Relaxed structures from a DFT study of an adatom of Cr on free-standing monolayer h-BN

They can include metastable forms and reference structures, such as a clean host or a free molecule. Learned potentials proposed many of the starting structures, and made any amorphous part.

A slab (B81CrN81, charge -2), relaxed in r2SCAN+rVV10:
163
Lattice="22.4948 0 0 -11.2474 19.4811 0 0 0 16" pbc="T T F"
N 2.498 1.442 6.977
N 9.999 1.441 7.034
N 12.497 1.441 7.02
N 14.994 1.441 7.023
N 17.492 1.441 7.044
B 11.245 2.162 7.032
B 13.746 2.162 7.026
B 16.246 2.162 7.037
N 11.247 3.606 7.043
N 13.746 3.606 7.034
N 16.245 3.606 7.043
B 12.495 4.326 7.04
B 14.997 4.326 7.039
N 2.498 5.784 7.041
N 12.496 5.771 7.043
N 14.995 5.771 7.04
N 17.495 5.771 7.046
B -3.746 6.491 7.043
B -1.247 6.493 7.042
B 1.249 6.496 7.034
B 3.746 6.495 7.042
B 11.244 6.491 7.048
B 13.746 6.492 7.041
B 16.247 6.492 7.04
N -3.75 7.937 7.025
N -1.251 7.94 7.015
N 1.248 7.944 7.007
N 3.749 7.943 7.015
N 6.248 7.939 7.033
N 8.747 7.936 7.043
N 11.246 7.936 7.044
N 13.746 7.936 7.04
N 16.245 7.936 7.033
B -4.998 8.657 7.025
B -2.498 8.658 7.013
B 0 8.66 7.002
B 2.498 8.66 7.002
B 4.997 8.659 7.016
B 7.495 8.657 7.032
B 9.995 8.657 7.041
B 12.495 8.658 7.042
B 14.996 8.658 7.035
N -4.999 10.101 7.016
N -2.5 10.102 6.998
N -0.001 10.104 6.986
N 2.499 10.105 6.986
N 4.998 10.104 7.001
N 7.497 10.101 7.02
N 9.996 10.1 7.035
N 12.496 10.1 7.041
N 14.996 10.1 7.033
B -6.249 10.824 7.025
B -3.749 10.823 7.004
B -1.249 10.823 6.987
B 1.249 10.824 6.98
B 3.748 10.824 6.988
B 6.246 10.823 7.006
B 8.746 10.823 7.026
B 11.246 10.824 7.04
B 13.746 10.824 7.041
N -6.249 12.264 7.026
N -3.749 12.264 6.999
N -1.249 12.266 6.979
N 1.249 12.267 6.973
N 3.748 12.267 6.981
N 6.247 12.265 7
N 8.746 12.264 7.024
N 11.246 12.265 7.043
N 13.746 12.265 7.047
B -7.499 12.991 7.044
B -4.998 12.988 7.014
B -2.499 12.987 6.988
B 0 12.987 6.974
B 2.499 12.987 6.974
B 4.997 12.987 6.989
B 7.496 12.987 7.012
B 9.995 12.988 7.038
N -4.996 14.427 7.016
N -2.497 14.428 6.987
N 0.001 14.429 6.973
N 2.499 14.43 6.974
N 4.996 14.429 6.989
N 7.495 14.428 7.014
N 9.994 14.427 7.044
B -6.247 15.154 7.043
B -3.748 15.151 7.003
B -1.249 15.15 6.981
B 1.25 15.151 6.975
B 3.748 15.151 6.983
B 6.246 15.151 7.004
B 8.745 15.151 7.034
N -3.744 16.59 7.009
N -1.247 16.592 6.987
N 1.25 16.593 6.981
N 3.747 16.593 6.989
N 6.244 16.592 7.01
N 8.741 16.59 7.042
B -4.997 17.314 7.035
B -2.498 17.314 7.003
B 0 17.314 6.989
B 2.499 17.314 6.989
B 4.997 17.314 7.004
B 7.496 17.315 7.031
N -4.989 18.752 7.042
N -2.494 18.755 7.016
N 0.002 18.757 7.001
N 2.498 18.758 7
N 4.995 18.757 7.014
N 7.491 18.756 7.041
B -3.749 19.477 7.043
B -1.25 19.478 7.017
B 1.249 19.478 7.007
B 3.748 19.479 7.012
B 6.247 19.478 7.034
N 5.011 1.433 7.13
N 7.503 1.439 7.068
N 19.988 1.439 7.083
B -1.244 2.156 7.123
B 6.241 2.156 7.11
B 8.744 2.16 7.059
B 18.748 2.16 7.067
N -1.252 3.609 7.114
N 1.248 3.628 7.127
N 3.747 3.622 7.13
N 6.248 3.607 7.116
N 8.748 3.606 7.07
N 18.744 3.606 7.07
B -2.492 4.324 7.082
B 0.008 4.328 7.1
B 2.495 4.333 7.094
B 4.988 4.327 7.11
B 7.489 4.324 7.088
B 9.993 4.326 7.057
B 17.499 4.326 7.053
N -2.501 5.773 7.056
N -0.002 5.78 7.051
N 4.998 5.778 7.067
N 7.497 5.772 7.07
N 9.996 5.771 7.055
B 6.243 6.492 7.058
B 8.743 6.491 7.057
B 12.496 12.991 7.054
N -7.498 14.428 7.057
N 12.495 14.428 7.071
B -8.749 15.16 7.083
B 11.245 15.155 7.068
N -8.748 16.592 7.115
N -6.242 16.588 7.053
N 11.241 16.589 7.084
B -10.002 17.325 7.124
B -7.494 17.323 7.102
B 9.995 17.316 7.069
N -7.481 18.747 7.128
N 9.987 18.753 7.077
B -6.247 19.474 7.095
B 8.746 19.478 7.069
B 11.244 19.479 7.13
N -0.016 1.435 7.157
B 3.742 2.16 7.227
N -10.013 18.749 7.157
B 2.503 0.01 7.275
B 1.261 2.162 7.274
Cr 2.423 1.399 9.027

A slab (B81CrN81, charge -2), relaxed in r2SCAN+rVV10:
163
Lattice="22.4948 0 0 -11.2474 19.4811 0 0 0 16" pbc="T T F"
N 11.252 16.594 7.167
N -9.99 18.764 7.168
N 9.998 18.764 7.165
B 0.004 0.021 7.292
B 2.503 0.002 7.264
B 4.999 0 7.299
B 7.501 0.001 7.305
B 10.001 0.002 7.305
B 12.502 0.001 7.304
B 15.002 0.001 7.303
B 17.504 -0.001 7.297
B 20 0.002 7.262
N 2.504 1.449 7.284
N 5.003 1.446 7.302
N 7.503 1.445 7.307
N 10.002 1.446 7.307
N 12.501 1.445 7.306
N 15 1.445 7.306
N 17.5 1.446 7.3
N 19.999 1.45 7.281
N 0.004 1.478 7.27
B -1.241 2.175 7.28
B 1.249 2.176 7.281
B 3.749 2.166 7.299
B 6.249 2.165 7.307
B 8.75 2.166 7.308
B 11.251 2.166 7.307
B 13.752 2.166 7.307
B 16.254 2.165 7.305
B 18.754 2.165 7.297
N -1.248 3.623 7.286
N 1.256 3.623 7.287
N 3.754 3.613 7.301
N 6.253 3.611 7.308
N 8.752 3.61 7.309
N 11.252 3.61 7.308
N 13.751 3.61 7.308
N 16.25 3.611 7.306
N 18.749 3.613 7.299
B -2.495 4.335 7.295
B 0.004 4.337 7.29
B 2.503 4.335 7.296
B 5.001 4.331 7.305
B 7.501 4.331 7.309
B 10.001 4.331 7.309
B 12.502 4.331 7.309
B 15.002 4.331 7.307
B 17.502 4.331 7.304
N -2.496 5.781 7.296
N 0.004 5.783 7.293
N 2.505 5.78 7.297
N 5.003 5.776 7.304
N 7.502 5.775 7.308
N 10.002 5.775 7.309
N 12.501 5.775 7.309
N 15.001 5.775 7.307
N 17.5 5.776 7.303
B -3.745 6.498 7.3
B -1.245 6.499 7.295
B 1.254 6.499 7.295
B 3.753 6.498 7.301
B 6.252 6.496 7.306
B 8.751 6.497 7.308
B 11.251 6.497 7.309
B 13.751 6.496 7.308
B 16.251 6.496 7.305
N -3.745 7.941 7.298
N -1.246 7.943 7.295
N 1.254 7.943 7.295
N 3.753 7.941 7.299
N 6.252 7.939 7.304
N 8.752 7.939 7.308
N 11.251 7.939 7.309
N 13.751 7.939 7.307
N 16.251 7.939 7.303
B -4.994 8.661 7.301
B -2.495 8.662 7.296
B 0.005 8.662 7.294
B 2.504 8.662 7.297
B 5.002 8.661 7.301
B 7.502 8.662 7.305
B 10.001 8.663 7.309
B 12.501 8.663 7.309
B 15.001 8.662 7.305
N -4.993 10.103 7.299
N -2.494 10.104 7.295
N 0.004 10.105 7.293
N 2.503 10.104 7.295
N 5.001 10.103 7.299
N 7.501 10.103 7.304
N 10.001 10.104 7.308
N 12.502 10.104 7.307
N 15.002 10.103 7.304
B -6.243 10.825 7.301
B -3.744 10.825 7.296
B -1.245 10.826 7.294
B 1.254 10.826 7.294
B 3.752 10.825 7.296
B 6.251 10.825 7.3
B 8.751 10.828 7.305
B 11.251 10.829 7.307
B 13.751 10.828 7.305
N -6.24 12.265 7.297
N -3.742 12.267 7.295
N -1.244 12.268 7.293
N 1.253 12.268 7.293
N 3.75 12.267 7.294
N 6.248 12.265 7.296
N 8.75 12.267 7.301
N 11.251 12.268 7.302
N 13.753 12.266 7.301
B -7.491 12.989 7.296
B -4.992 12.989 7.296
B -2.494 12.99 7.294
B 0.004 12.99 7.293
B 2.502 12.989 7.294
B 5 12.989 7.294
B 7.499 12.989 7.295
B 10.001 12.995 7.299
B 12.502 12.995 7.299
N -7.484 14.425 7.288
N -4.988 14.429 7.294
N -2.492 14.431 7.295
N 0.004 14.432 7.294
N 2.5 14.431 7.294
N 4.996 14.429 7.292
N 7.492 14.425 7.286
N 9.998 14.431 7.284
N 12.505 14.431 7.283
B -8.734 15.155 7.282
B -6.24 15.152 7.291
B -3.742 15.153 7.296
B -1.245 15.154 7.296
B 1.253 15.154 7.295
B 3.751 15.153 7.294
B 6.248 15.152 7.288
B 8.742 15.154 7.281
B 11.251 15.155 7.263
N -8.716 16.581 7.272
N -6.232 16.593 7.288
N -3.739 16.596 7.297
N -1.244 16.597 7.298
N 1.252 16.597 7.298
N 3.748 16.596 7.295
N 6.24 16.593 7.285
N 8.724 16.581 7.27
B -9.978 17.31 7.293
B -7.489 17.311 7.282
B -4.992 17.317 7.296
B -2.494 17.318 7.3
B 0.004 17.318 7.3
B 2.502 17.318 7.299
B 5 17.317 7.294
B 7.497 17.31 7.28
B 9.986 17.31 7.295
N -7.491 18.76 7.284
N -4.992 18.761 7.301
N -2.494 18.762 7.303
N 0.004 18.762 7.303
N 2.502 18.762 7.302
N 5 18.761 7.299
N 7.499 18.76 7.282
Cr 11.251 18.041 8.835

A slab (B81CrN81, charge -2, net moment 6 μB), relaxed in r2SCAN+rVV10:
163
Lattice="22.4948 0 0 -11.2474 19.4811 0 0 0 16" pbc="T T F"
N 0 1.436 6.452
N 2.5 1.436 6.461
N 4.999 1.436 6.475
N 7.498 1.435 6.478
N 9.998 1.435 6.478
N 12.497 1.435 6.478
N 14.996 1.435 6.479
N 17.496 1.436 6.476
N 19.995 1.436 6.462
B 1.251 2.158 6.467
B 3.748 2.157 6.473
B 6.247 2.157 6.478
B 8.747 2.157 6.478
B 11.247 2.157 6.478
B 13.748 2.157 6.479
B 16.248 2.157 6.479
B 18.747 2.157 6.473
B 21.244 2.158 6.467
N -1.25 3.601 6.461
N 1.25 3.601 6.461
N 3.749 3.6 6.473
N 6.248 3.6 6.478
N 8.748 3.6 6.477
N 11.247 3.6 6.477
N 13.747 3.6 6.478
N 16.246 3.6 6.478
N 18.746 3.6 6.474
B 0 4.32 6.469
B 2.498 4.321 6.473
B 4.997 4.321 6.478
B 7.497 4.321 6.478
B 9.997 4.321 6.477
B 12.498 4.321 6.477
B 14.998 4.321 6.478
B 17.498 4.321 6.478
B 19.997 4.321 6.473
N -2.499 5.765 6.476
N 0 5.765 6.474
N 2.499 5.765 6.475
N 4.999 5.765 6.478
N 7.498 5.765 6.477
N 9.998 5.765 6.476
N 12.497 5.765 6.476
N 14.997 5.765 6.477
N 17.496 5.765 6.478
B -1.249 6.485 6.477
B 1.249 6.485 6.477
B 3.748 6.485 6.478
B 6.247 6.486 6.478
B 8.747 6.486 6.477
B 11.247 6.486 6.476
B 13.747 6.486 6.477
B 16.247 6.486 6.478
B 18.747 6.485 6.478
N -3.749 7.93 6.479
N -1.25 7.93 6.479
N 1.25 7.93 6.479
N 3.749 7.93 6.478
N 6.248 7.929 6.477
N 8.748 7.929 6.476
N 11.247 7.929 6.476
N 13.747 7.929 6.476
N 16.246 7.929 6.478
B 0 8.65 6.479
B -2.499 8.65 6.479
B 2.499 8.65 6.479
B 4.998 8.65 6.478
B 7.498 8.651 6.477
B 9.997 8.651 6.476
B 12.497 8.651 6.476
B 14.997 8.651 6.477
B 17.497 8.65 6.478
N -4.999 10.094 6.478
N -2.499 10.094 6.479
N 0 10.094 6.479
N 2.499 10.094 6.479
N 4.999 10.094 6.478
N 7.498 10.094 6.477
N 9.998 10.094 6.476
N 12.497 10.094 6.476
N 14.997 10.094 6.477
B -3.749 10.815 6.478
B -1.25 10.815 6.479
B 1.25 10.815 6.479
B 3.749 10.815 6.478
B 6.248 10.816 6.478
B 8.748 10.816 6.477
B 11.247 10.816 6.477
B 13.747 10.816 6.477
B 16.247 10.816 6.478
N -6.248 12.259 6.478
N -3.749 12.259 6.478
N -1.25 12.259 6.478
N 1.25 12.259 6.478
N 3.749 12.259 6.478
N 6.248 12.259 6.478
N 8.748 12.259 6.478
N 11.247 12.259 6.478
N 13.747 12.259 6.478
B -4.999 12.98 6.478
B -2.499 12.98 6.478
B 0 12.98 6.478
B 2.499 12.98 6.478
B 4.999 12.98 6.478
B 7.498 12.981 6.479
B 9.998 12.981 6.478
B 12.497 12.981 6.478
B 14.997 12.981 6.478
N -7.498 14.423 6.479
N -4.999 14.423 6.479
N -2.499 14.423 6.478
N 0 14.423 6.478
N 2.499 14.423 6.478
N 4.999 14.423 6.479
N 7.498 14.423 6.479
N 9.998 14.423 6.478
N 12.497 14.423 6.478
B -6.249 15.146 6.479
B -3.749 15.145 6.479
B -1.25 15.145 6.478
B 1.25 15.145 6.478
B 3.749 15.145 6.479
B 6.249 15.146 6.479
B 8.748 15.146 6.479
B 11.247 15.147 6.478
B 13.747 15.146 6.478
N -8.748 16.588 6.475
N -6.248 16.588 6.479
N -3.749 16.588 6.479
N -1.25 16.588 6.478
N 1.25 16.588 6.478
N 3.749 16.588 6.479
N 6.248 16.588 6.479
N 8.748 16.588 6.476
N 11.247 16.588 6.474
B -7.499 17.31 6.477
B -5 17.31 6.479
B -2.5 17.309 6.479
B 0 17.309 6.478
B 2.5 17.309 6.479
B 5 17.31 6.48
B 7.499 17.31 6.478
B 9.998 17.311 6.473
B 12.497 17.311 6.473
N -9.997 18.752 6.461
N -7.498 18.752 6.473
N -4.999 18.752 6.479
N -2.499 18.752 6.479
N 0 18.752 6.478
N 2.499 18.752 6.479
N 4.999 18.752 6.479
N 7.498 18.752 6.474
N 9.997 18.752 6.462
B -8.749 19.474 6.469
B -6.25 19.474 6.477
B -3.75 19.474 6.479
B -1.25 19.474 6.478
B 1.25 19.474 6.479
B 3.75 19.474 6.479
B 6.25 19.474 6.478
B 8.749 19.474 6.47
B 11.247 19.472 6.467
Cr 0.012 1.429 9.548

A slab (B81CrN81, charge +1, net moment 5 μB), relaxed in HSE06:
163
Lattice="22.4557 0 0 -11.2278 19.4472 0 0 0 16" pbc="T T F"
B 9.982 0.004 6.743
B 12.474 0.003 6.726
B 14.966 0.003 6.743
N 9.979 1.443 6.744
N 12.474 1.443 6.727
N 14.968 1.443 6.74
B 11.228 2.164 6.733
B 13.72 2.164 6.73
N 11.227 3.604 6.735
N 13.721 3.604 6.731
N 16.216 3.604 6.75
B 9.981 4.325 6.747
B 12.474 4.324 6.732
B 14.967 4.325 6.737
N 9.979 5.764 6.75
N 12.474 5.764 6.737
N 14.968 5.764 6.737
B 11.227 6.484 6.746
B 13.721 6.484 6.739
B 16.214 6.485 6.742
N -3.745 7.924 6.747
N 13.721 7.924 6.747
N 16.216 7.924 6.743
B -4.993 8.644 6.745
B -2.498 8.645 6.747
B 14.968 8.643 6.749
N -4.992 10.085 6.749
N -2.497 10.085 6.74
N -0.002 10.085 6.741
N 2.494 10.085 6.75
B -3.744 10.805 6.745
B -1.249 10.806 6.737
B 1.246 10.806 6.74
N -1.25 12.246 6.733
N 1.246 12.246 6.732
N 3.742 12.246 6.748
B -2.496 12.966 6.742
B -0.001 12.967 6.729
B 2.494 12.967 6.736
N -2.498 14.408 6.748
N -0.002 14.408 6.727
N 2.494 14.408 6.733
B -1.248 15.127 6.736
B 1.246 15.128 6.727
B 3.74 15.127 6.745
N -1.25 16.569 6.738
N 1.246 16.569 6.726
N 3.742 16.569 6.745
B -0.001 17.289 6.729
B 2.493 17.289 6.732
N -0.001 18.73 6.729
N 2.494 18.729 6.73
B 7.491 0.005 6.791
B 17.457 0.005 6.791
N 7.485 1.443 6.79
N 17.463 1.443 6.785
B 6.245 2.168 6.815
B 8.736 2.165 6.763
B 16.212 2.165 6.756
B 18.703 2.168 6.808
N -1.251 3.604 6.836
N 3.743 3.604 6.844
N 6.238 3.604 6.802
N 8.732 3.604 6.761
N 18.71 3.604 6.789
B -0.005 4.329 6.832
B 2.497 4.329 6.837
B 4.995 4.328 6.811
B 7.489 4.326 6.776
B 17.459 4.326 6.761
B 19.953 4.328 6.798
N -2.498 5.764 6.776
N -0.002 5.762 6.8
N 2.494 5.763 6.806
N 4.99 5.764 6.793
N 7.485 5.764 6.771
N 17.463 5.764 6.751
B -1.251 6.487 6.776
B 1.246 6.487 6.791
B 3.744 6.487 6.789
B 6.239 6.486 6.777
B 8.734 6.485 6.76
B 18.709 6.486 6.756
N -1.249 7.924 6.757
N 1.246 7.923 6.768
N 3.742 7.924 6.773
N 6.237 7.925 6.77
N 8.732 7.924 6.764
N 11.227 7.924 6.755
B -0.002 8.646 6.754
B 2.494 8.646 6.762
B 4.99 8.645 6.767
B 7.485 8.644 6.768
B 9.98 8.643 6.764
B 12.474 8.642 6.758
N 4.989 10.085 6.762
N 7.484 10.085 6.773
N 9.979 10.084 6.779
N 12.474 10.084 6.775
N 14.969 10.084 6.763
B 3.741 10.806 6.752
B 6.237 10.804 6.768
B 8.731 10.802 6.782
B 11.226 10.8 6.788
B 13.722 10.8 6.78
B 16.217 10.802 6.762
N -6.24 12.245 6.779
N -3.745 12.246 6.751
N 6.237 12.246 6.773
N 8.732 12.245 6.799
N 11.227 12.244 6.814
N 13.721 12.244 6.807
B -4.991 12.963 6.772
B 4.988 12.966 6.76
B 7.483 12.963 6.792
B 9.978 12.959 6.819
B 12.474 12.956 6.829
B 14.97 12.959 6.807
N -7.487 14.405 6.84
N -4.993 14.408 6.79
N 4.99 14.408 6.763
N 7.485 14.407 6.807
B -6.236 15.122 6.828
B -3.742 15.126 6.772
B 6.234 15.126 6.787
B 8.728 15.122 6.84
N -3.745 16.569 6.783
N 6.237 16.569 6.793
B -4.985 17.288 6.821
B -2.493 17.289 6.76
B 4.986 17.289 6.766
B 7.477 17.288 6.829
N -4.99 18.73 6.829
N -2.496 18.73 6.763
N 4.988 18.73 6.765
N 7.483 18.73 6.832
B 5.004 0.008 6.871
B 19.944 0.008 6.871
N -0.003 1.444 6.939
N 2.496 1.444 6.941
N 4.991 1.444 6.861
N 19.957 1.444 6.857
B 1.246 2.175 6.912
B 3.754 2.173 6.877
B 21.194 2.173 6.872
N 1.246 3.602 6.865
N 9.979 14.405 6.851
N 12.474 14.405 6.872
B 11.224 15.111 6.885
B 13.724 15.111 6.88
N -8.733 16.565 6.942
N -6.24 16.569 6.857
N 8.732 16.569 6.865
N 11.226 16.565 6.946
B -7.476 17.282 6.909
B 9.968 17.282 6.914
N -7.484 18.729 6.937
N 9.976 18.73 6.939
B 2.523 0.018 6.983
B 22.425 0.018 6.983
B 12.474 17.255 6.986
N -9.982 18.729 7.151
Cr -9.98 18.732 9.274

A slab (B81CrN81, net moment 6 μB), relaxed in HSE06:
163
Lattice="22.4557 0 0 -11.2278 19.4472 0 0 0 16" pbc="T T F"
N -0.004 1.437 6.042
N 19.956 1.437 6.04
B 18.708 2.157 6.05
B 21.204 2.157 6.045
B 8.728 15.122 6.047
B 11.223 15.121 6.049
N 6.233 16.562 6.049
N 8.728 16.562 6.038
N 11.223 16.562 6.04
B 7.481 17.282 6.041
B 9.976 17.282 6.035
B 12.471 17.282 6.045
N -9.985 18.723 6.042
N 7.481 18.723 6.038
N 9.976 18.723 6.032
B 6.233 19.443 6.048
B 8.728 19.443 6.036
B 11.224 19.443 6.038
N 2.491 1.437 6.057
N 4.986 1.437 6.078
N 7.481 1.437 6.095
N 9.976 1.437 6.101
N 12.471 1.437 6.092
N 14.966 1.437 6.072
N 17.461 1.437 6.052
B 1.244 2.157 6.053
B 3.738 2.157 6.071
B 6.233 2.157 6.09
B 8.728 2.157 6.101
B 11.223 2.157 6.1
B 13.719 2.157 6.085
B 16.214 2.157 6.066
N -1.252 3.597 6.055
N 1.243 3.597 6.062
N 3.738 3.597 6.078
N 6.233 3.597 6.095
N 8.728 3.597 6.105
N 11.223 3.597 6.104
N 13.719 3.597 6.091
N 16.214 3.597 6.073
N 18.709 3.597 6.059
B -0.004 4.318 6.063
B 2.491 4.318 6.074
B 4.986 4.318 6.09
B 7.481 4.318 6.103
B 9.976 4.318 6.107
B 12.471 4.318 6.1
B 14.966 4.318 6.086
B 17.461 4.318 6.071
B 19.956 4.318 6.062
N -2.499 5.758 6.074
N -0.004 5.758 6.074
N 2.491 5.758 6.083
N 4.986 5.758 6.095
N 7.481 5.758 6.105
N 9.976 5.758 6.108
N 12.471 5.758 6.103
N 14.966 5.758 6.092
N 17.461 5.758 6.08
B -1.252 6.478 6.079
B 1.243 6.478 6.083
B 3.738 6.479 6.091
B 6.233 6.479 6.101
B 8.728 6.479 6.106
B 11.223 6.479 6.106
B 13.719 6.478 6.099
B 16.214 6.478 6.089
B 18.709 6.478 6.081
N -3.747 7.919 6.09
N -1.252 7.919 6.089
N 1.243 7.919 6.091
N 3.738 7.919 6.095
N 6.233 7.919 6.1
N 8.728 7.919 6.103
N 11.223 7.919 6.102
N 13.719 7.919 6.099
N 16.214 7.919 6.094
B -2.499 8.639 6.093
B -0.004 8.639 6.093
B 2.491 8.639 6.094
B 4.986 8.639 6.096
B 7.481 8.639 6.098
B 9.976 8.639 6.099
B 12.471 8.639 6.098
B 14.966 8.639 6.096
B 17.461 8.639 6.094
N -4.995 10.08 6.097
N -2.499 10.08 6.098
N -0.004 10.08 6.098
N 2.491 10.08 6.096
N 4.986 10.08 6.093
N 7.481 10.08 6.09
N 9.976 10.08 6.089
N 12.471 10.08 6.091
N 14.966 10.08 6.093
B -3.747 10.8 6.098
B -1.252 10.8 6.1
B 1.243 10.8 6.097
B 3.738 10.8 6.092
B 6.233 10.8 6.087
B 8.728 10.8 6.083
B 11.223 10.8 6.084
B 13.719 10.8 6.088
B 16.214 10.8 6.093
N -6.242 12.241 6.089
N -3.747 12.241 6.098
N -1.252 12.241 6.101
N 1.243 12.241 6.096
N 3.738 12.241 6.087
N 6.233 12.241 6.076
N 8.728 12.241 6.07
N 11.223 12.241 6.071
N 13.719 12.241 6.079
B -4.995 12.961 6.092
B -2.499 12.961 6.1
B -0.004 12.961 6.098
B 2.491 12.961 6.089
B 4.986 12.961 6.077
B 7.481 12.961 6.067
B 9.976 12.961 6.064
B 12.471 12.961 6.069
B 14.966 12.961 6.08
N -7.49 14.401 6.073
N -4.995 14.401 6.088
N -2.499 14.401 6.098
N -0.004 14.401 6.097
N 2.491 14.401 6.085
N 4.986 14.401 6.068
N 7.481 14.401 6.055
N 9.976 14.401 6.051
N 12.471 14.401 6.058
B -6.242 15.122 6.078
B -3.747 15.122 6.093
B -1.252 15.122 6.098
B 1.243 15.122 6.09
B 3.738 15.122 6.073
B 6.233 15.122 6.057
B 13.719 15.122 6.061
N -8.737 16.562 6.054
N -6.242 16.562 6.074
N -3.747 16.562 6.091
N -1.252 16.562 6.096
N 1.243 16.562 6.087
N 3.738 16.562 6.069
B -7.49 17.282 6.063
B -4.995 17.282 6.083
B -2.499 17.283 6.095
B -0.004 17.283 6.093
B 2.491 17.283 6.078
B 4.986 17.282 6.057
N -7.49 18.723 6.062
N -4.995 18.723 6.083
N -2.499 18.723 6.096
N -0.004 18.723 6.094
N 2.491 18.723 6.078
N 4.986 18.723 6.056
B -8.737 19.443 6.053
B -6.242 19.443 6.074
B -3.747 19.443 6.092
B -1.252 19.443 6.097
B 1.243 19.443 6.088
B 3.738 19.443 6.068
Cr 10.705 19.351 9.968

A slab (B81CrN81, net moment 6 μB), relaxed in HSE06:
163
Lattice="22.4557 0 0 -11.2278 19.4472 0 0 0 16" pbc="T T F"
N 9.984 1.437 6.046
N 12.479 1.437 6.026
N 14.975 1.437 6.034
B 11.232 2.158 6.034
B 13.727 2.158 6.027
B 16.222 2.158 6.045
N 11.232 3.598 6.032
N 13.727 3.598 6.025
N 16.222 3.598 6.039
B 9.984 4.318 6.04
B 12.479 4.318 6.025
B 14.975 4.318 6.028
B 17.47 4.318 6.046
N 9.984 5.759 6.036
N 12.479 5.759 6.024
N 14.975 5.759 6.023
N 17.47 5.759 6.034
B -3.739 6.479 6.036
B -1.244 6.479 6.049
B 8.737 6.479 6.041
B 11.232 6.479 6.029
B 13.727 6.479 6.023
B 16.222 6.479 6.026
N -3.739 7.92 6.023
N -1.244 7.92 6.028
N 1.252 7.92 6.034
N 3.747 7.92 6.038
N 6.242 7.92 6.04
N 8.737 7.92 6.037
N 11.232 7.92 6.032
N 13.727 7.92 6.026
N 16.222 7.92 6.023
B -4.986 8.64 6.022
B -2.491 8.64 6.02
B 0.004 8.64 6.021
B 2.499 8.64 6.026
B 4.994 8.64 6.032
B 7.489 8.64 6.036
B 9.984 8.64 6.037
B 12.479 8.64 6.033
B 14.974 8.64 6.027
N -4.986 10.081 6.023
N -2.491 10.081 6.01
N 0.004 10.08 6.005
N 2.499 10.08 6.009
N 4.994 10.081 6.02
N 7.489 10.081 6.035
N 9.984 10.081 6.045
N 12.479 10.081 6.046
N 14.974 10.081 6.037
B -6.234 10.801 6.037
B -3.739 10.801 6.019
B -1.244 10.801 6.004
B 1.252 10.801 6.001
B 3.747 10.801 6.01
B 6.242 10.801 6.027
B 8.737 10.801 6.045
N -3.739 12.241 6.025
N -1.244 12.241 6.002
N 1.252 12.241 5.994
N 3.747 12.241 6.005
N 6.242 12.241 6.03
B -4.986 12.962 6.047
B -2.491 12.962 6.017
B 0.004 12.962 5.998
B 2.499 12.962 5.999
B 4.994 12.962 6.019
B 7.489 12.962 6.049
N -2.491 14.402 6.027
N 0.004 14.402 6.001
N 2.499 14.402 6.001
N 4.994 14.402 6.025
B -1.244 15.122 6.018
B 1.252 15.122 6.003
B 3.747 15.122 6.015
B 6.242 15.122 6.048
N -1.244 16.563 6.027
N 1.252 16.563 6.01
N 3.747 16.563 6.022
B 0.004 17.283 6.021
B 2.499 17.283 6.017
B 4.994 17.283 6.042
N 0.004 18.724 6.027
N 2.499 18.724 6.022
N 4.994 18.724 6.047
B -1.244 19.444 6.044
B 1.252 19.444 6.024
B 3.747 19.444 6.034
N 0.004 1.438 6.135
N 2.499 1.438 6.142
N 4.994 1.437 6.122
N 7.489 1.437 6.084
N 17.47 1.437 6.065
N 19.964 1.437 6.105
B -1.244 2.158 6.114
B 1.252 2.158 6.133
B 3.747 2.158 6.127
B 6.242 2.158 6.099
B 8.737 2.158 6.062
B 18.717 2.158 6.08
N -1.244 3.598 6.097
N 1.252 3.598 6.114
N 3.747 3.598 6.11
N 6.242 3.598 6.087
N 8.737 3.598 6.056
N 18.717 3.598 6.067
B -2.491 4.319 6.073
B 0.004 4.319 6.094
B 2.499 4.319 6.101
B 4.994 4.319 6.09
B 7.489 4.318 6.066
N -2.491 5.759 6.052
N 0.004 5.759 6.069
N 2.499 5.759 6.075
N 4.994 5.759 6.07
N 7.489 5.759 6.054
B 1.252 6.479 6.059
B 3.747 6.479 6.061
B 6.242 6.479 6.054
B 11.232 10.801 6.054
B 13.727 10.801 6.051
N -6.234 12.241 6.052
N 8.737 12.241 6.057
N 11.232 12.241 6.073
N 13.727 12.241 6.072
B -7.481 12.962 6.074
B 9.984 12.962 6.076
B 12.479 12.961 6.086
N -7.481 14.402 6.097
N -4.986 14.402 6.064
N 7.489 14.402 6.062
N 9.984 14.402 6.096
N 12.479 14.402 6.109
B -8.729 15.122 6.116
B -6.234 15.122 6.092
B -3.739 15.122 6.053
B 8.737 15.122 6.088
B 11.232 15.122 6.114
N -8.729 16.563 6.136
N -6.234 16.563 6.11
N -3.739 16.563 6.067
N 6.242 16.563 6.058
N 8.737 16.563 6.102
N 11.232 16.563 6.133
B -9.976 17.282 6.142
B -7.481 17.283 6.131
B -4.986 17.283 6.095
B -2.491 17.283 6.051
B 7.489 17.283 6.084
B 9.984 17.283 6.124
N -9.976 18.724 6.15
N -7.481 18.724 6.14
N -4.986 18.724 6.105
N -2.491 18.724 6.06
N 7.489 18.724 6.09
N 9.984 18.724 6.131
B -11.224 19.444 6.142
B -8.728 19.444 6.147
B -6.233 19.444 6.125
B -3.738 19.444 6.084
B 6.242 19.444 6.068
B 8.736 19.444 6.111
Cr -10.637 19.226 10.006
